Relaxed crystal structures

TlY3O6 (R-3), relaxed in HSE06:
{"group": "R-3", "cell": {"a": 9.577, "c": 11.217}, "sites": [["Tl", "3a", 0, 0, 0], ["Tl", "3b", 0, 0, 0.5], ["Y", "18f", 0.0403, 0.2657, 0.2077], ["O", "18f", 0.0259, 0.2201, 0.4024], ["O", "18f", 0.0282, 0.1884, 0.8688]]}

Y3InO6 (R-3), relaxed in HSE06:
{"group": "R-3", "cell": {"a": 9.495, "c": 11.059}, "sites": [["Y", "18f", 0.0408, 0.2665, 0.2067], ["In", "3a", 0, 0, 0], ["In", "3b", 0, 0, 0.5], ["O", "18f", 0.0272, 0.214, 0.4029], ["O", "18f", 0.0279, 0.1871, 0.875]]}

Y3InO6 (Ia-3), relaxed in HSE06:
{"group": "Ia-3", "cell": {"a": 10.487}, "sites": [["In", "8b", 0.25, 0.25, 0.25], ["Y", "24d", 0.9654, 0, 0.25], ["O", "48e", 0.3884, 0.1548, 0.3793]]}
